Relaxed structures: P-3m1 CaMg2As2(0001) on Pca21 ZrO2(100)

5 cells of CaMg2As2(0001) on 3 of ZrO2(100), with [1-100] along [011]; the film is strained by −0.7% and −4.4% in the plane and +1.6% along its normal. The learned potential PET-MAD placed the film on the substrate, for up to three pairs of terminations. DFT then relaxed up to 6 Å on each side of the interface, with the rest of the substrate held and the rest of the film rigid, and the same atoms of each slab alone.

The interface (30 As, 15 Ca, 30 Mg, 84 O and 42 Zr atoms), relaxed in r2SCAN+rVV10:
201
Lattice="5.0641 5.0854 0 -10.1283 5.0854 0 0 0 53.76" pbc="T T F"
O -5.038 3.837 7.3
O 0.026 3.836 7.3
O -5.038 8.922 7.3
O -7.619 6.23 7.483
O -2.555 6.23 7.483
O 2.509 6.23 7.483
Zr -3.848 2.555 8.25
Zr 1.216 2.555 8.25
Zr -3.848 7.64 8.25
Zr -6.298 5.036 8.406
Zr -1.233 5.036 8.406
Zr 3.831 5.036 8.406
O -2.325 3.485 9.105
O 2.74 3.485 9.105
O -2.325 8.57 9.105
O 0.097 1.267 9.361
O -4.967 6.352 9.361
O 0.097 6.352 9.361
O -4.953 3.8 9.898
O 0.111 3.8 9.898
O -4.953 8.885 9.898
O -7.363 5.948 10.228
O -2.299 5.948 10.228
O 2.765 5.948 10.228
Zr -1.213 2.543 10.847
Zr -6.277 7.628 10.847
Zr -1.213 7.629 10.847
Zr -8.939 5.065 11.134
Zr -3.875 5.065 11.134
Zr 1.19 5.065 11.134
O -2.859 3.311 11.73
O 2.206 3.311 11.73
O -2.859 8.397 11.73
O -0.178 1.264 12.148
O -5.242 6.349 12.148
O -0.178 6.349 12.148
O -5.248 3.803 12.469
O -0.184 3.803 12.469
O -5.248 8.888 12.469
O -7.954 5.795 12.94
O -2.889 5.795 12.94
O 2.175 5.795 12.94
Zr -3.885 2.551 13.476
Zr 1.179 2.551 13.476
Zr -3.885 7.636 13.476
Zr -6.244 5.094 13.801
Zr -1.179 5.094 13.801
Zr 3.885 5.094 13.801
O -2.175 3.252 14.337
O 2.889 3.252 14.337
O -2.175 8.337 14.337
O 0.195 1.272 14.864
O -4.869 6.357 14.864
O 0.195 6.357 14.864
O -4.869 3.814 15.049
O 0.195 3.814 15.049
O -4.869 8.9 15.049
O -7.239 5.795 15.576
O -2.175 5.795 15.576
O 2.889 5.795 15.576
Zr -1.179 2.551 16.112
Zr -6.244 7.636 16.112
Zr -1.179 7.636 16.112
Zr -8.949 5.094 16.437
Zr -3.885 5.094 16.437
Zr 1.179 5.094 16.437
O -2.889 3.252 16.973
O 2.175 3.252 16.973
O -2.889 8.337 16.973
O -0.195 1.272 17.5
O -5.259 6.357 17.5
O -0.195 6.357 17.5
O -5.259 3.814 17.685
O -0.195 3.814 17.685
O -5.259 8.9 17.685
O -7.954 5.795 18.212
O -2.889 5.795 18.212
O 2.175 5.795 18.212
Zr -3.885 2.551 18.748
Zr 1.179 2.551 18.748
Zr -3.885 7.636 18.748
Zr -6.244 5.094 19.073
Zr -1.179 5.094 19.073
Zr 3.885 5.094 19.073
O -2.175 3.252 19.609
O 2.889 3.252 19.609
O -2.175 8.337 19.609
O 0.192 1.261 20.104
O -4.888 6.346 20.079
O 0.182 6.365 20.079
O -4.855 3.832 20.368
O 0.183 3.834 20.395
O -4.92 8.875 20.472
O -7.295 5.778 20.777
O 2.862 5.895 20.827
O -2.171 5.881 20.857
Zr -1.18 2.552 21.399
Zr -6.355 7.514 21.43
Zr -1.161 7.666 21.405
Zr -3.828 5.139 21.689
Zr 1.205 5.15 21.694
Zr -8.993 5.054 21.768
O -2.786 3.388 22.282
O 2.295 3.504 22.264
O -2.701 8.543 22.447
O -0.082 6.418 22.65
O -5.026 6.497 22.641
O -0.14 1.32 22.702
O -5.147 3.903 23.023
O -0.098 3.919 23.193
O -7.657 6.241 23.159
O -5.114 8.995 23.405
O -2.744 5.963 23.634
O 2.273 5.988 23.585
Zr -3.83 2.578 24.028
Zr 1.295 2.602 24.018
Zr -6.386 5.072 24.117
Zr -3.847 7.561 24.281
Zr -1.125 5.142 24.48
Zr 3.904 5.237 24.522
O -2.341 3.491 25.006
O 2.663 3.629 25.039
O -7.795 4.078 25.061
O -0.358 6.97 25.098
O 0.525 1.186 25.176
O -5.213 6.254 25.188
Mg -8.812 5.061 26.675
Mg -2.106 2.973 26.919
Mg 2.191 3.731 26.964
Mg -0.899 7.168 26.976
Mg -5.093 5.966 27.127
As -0.239 4.631 27.285
As 3.765 5.63 27.477
As -3.328 7.672 27.66
As -4.331 3.659 27.978
As -7.379 6.609 28.065
Ca 0.356 2.198 29.517
Ca 1.399 6.283 29.495
Ca -5.65 8.371 29.544
Ca -6.733 4.257 29.622
Ca -2.657 5.343 29.565
As -1.976 2.912 31.317
As 2.059 3.941 31.323
As -9.085 4.95 31.374
As -5.015 5.972 31.384
As -0.961 6.971 31.354
Mg -4.325 3.62 32.198
Mg -0.273 4.637 32.198
Mg 3.778 5.654 32.198
Mg -7.363 6.671 32.198
Mg -3.312 7.689 32.198
Mg -1.99 2.905 34.094
Mg 2.061 3.922 34.094
Mg -9.08 4.939 34.094
Mg -5.029 5.956 34.094
Mg -0.978 6.973 34.094
As -4.334 3.607 34.942
As -0.283 4.625 34.942
As 3.768 5.642 34.942
As -7.373 6.659 34.942
As -3.322 7.676 34.942
Ca 0.388 2.245 36.753
Ca -6.702 4.279 36.753
Ca -2.651 5.296 36.753
Ca 1.401 6.313 36.753
Ca -5.689 8.348 36.753
As -1.98 2.918 38.565
As 2.071 3.936 38.565
As -9.07 4.953 38.565
As -5.018 5.97 38.565
As -0.967 6.987 38.565
Mg -4.325 3.62 39.412
Mg -0.273 4.637 39.412
Mg 3.778 5.654 39.412
Mg -7.363 6.671 39.412
Mg -3.312 7.689 39.412
Mg -1.99 2.905 41.308
Mg 2.061 3.922 41.308
Mg -9.08 4.939 41.308
Mg -5.029 5.956 41.308
Mg -0.978 6.973 41.308
As -4.333 3.608 42.157
As -0.281 4.625 42.157
As 3.77 5.642 42.157
As -7.371 6.66 42.157
As -3.32 7.677 42.157
Ca 0.397 2.252 43.939
Ca -6.693 4.286 43.939
Ca -2.642 5.303 43.939
Ca 1.409 6.32 43.939
Ca -5.681 8.355 43.939
As -1.977 2.919 45.797
As 2.075 3.936 45.797
As -9.066 4.954 45.797
As -5.015 5.971 45.797
As -0.964 6.988 45.797
Mg -4.321 3.624 46.484
Mg -0.269 4.641 46.484
Mg 3.782 5.658 46.484
Mg -7.359 6.675 46.484
Mg -3.308 7.692 46.484

The strained slab of P-3m1 CaMg2As2(0001) alone (30 As, 15 Ca and 30 Mg atoms), relaxed in r2SCAN+rVV10:
75
Lattice="5.0641 5.0854 0 -10.1283 5.0854 0 0 0 33.6" pbc="T T F"
Mg -1.97 2.944 7.068
Mg 2.081 3.961 7.068
Mg -9.061 4.978 7.068
Mg -5.01 5.995 7.068
Mg -0.959 7.013 7.069
As -4.314 3.645 7.761
As -0.262 4.663 7.76
As 3.789 5.68 7.762
As -7.352 6.699 7.761
As -3.301 7.715 7.762
Ca 0.407 2.278 9.615
Ca -6.682 4.313 9.614
Ca -2.632 5.33 9.614
Ca 1.421 6.347 9.615
Ca -5.67 8.381 9.615
As -1.954 2.955 11.4
As 2.098 3.971 11.4
As -9.044 4.989 11.4
As -4.993 6.006 11.4
As -0.942 7.022 11.4
Mg -4.297 3.659 12.246
Mg -0.246 4.676 12.246
Mg 3.806 5.693 12.246
Mg -7.335 6.71 12.246
Mg -3.284 7.727 12.246
Mg -1.963 2.943 14.142
Mg 2.089 3.96 14.142
Mg -9.053 4.977 14.142
Mg -5.001 5.994 14.142
Mg -0.95 7.011 14.142
As -4.307 3.646 14.99
As -0.255 4.663 14.99
As 3.796 5.68 14.99
As -7.345 6.697 14.99
As -3.294 7.714 14.99
Ca 0.416 2.284 16.801
Ca -6.674 4.318 16.801
Ca -2.623 5.335 16.801
Ca 1.428 6.352 16.801
Ca -5.661 8.386 16.801
As -1.952 2.957 18.613
As 2.099 3.974 18.613
As -9.042 4.991 18.613
As -4.991 6.008 18.613
As -0.94 7.025 18.613
Mg -4.297 3.659 19.46
Mg -0.246 4.676 19.46
Mg 3.806 5.693 19.46
Mg -7.335 6.71 19.46
Mg -3.284 7.727 19.46
Mg -1.963 2.943 21.356
Mg 2.089 3.96 21.356
Mg -9.053 4.977 21.356
Mg -5.001 5.994 21.356
Mg -0.95 7.011 21.356
As -4.305 3.647 22.205
As -0.254 4.664 22.205
As 3.798 5.681 22.205
As -7.344 6.698 22.205
As -3.292 7.715 22.205
Ca 0.424 2.291 23.987
Ca -6.666 4.325 23.987
Ca -2.614 5.342 23.987
Ca 1.437 6.359 23.987
Ca -5.653 8.393 23.987
As -1.949 2.958 25.845
As 2.102 3.975 25.845
As -9.039 4.992 25.845
As -4.988 6.009 25.845
As -0.936 7.026 25.845
Mg -4.293 3.662 26.532
Mg -0.242 4.679 26.532
Mg 3.81 5.697 26.532
Mg -7.332 6.714 26.532
Mg -3.28 7.731 26.532
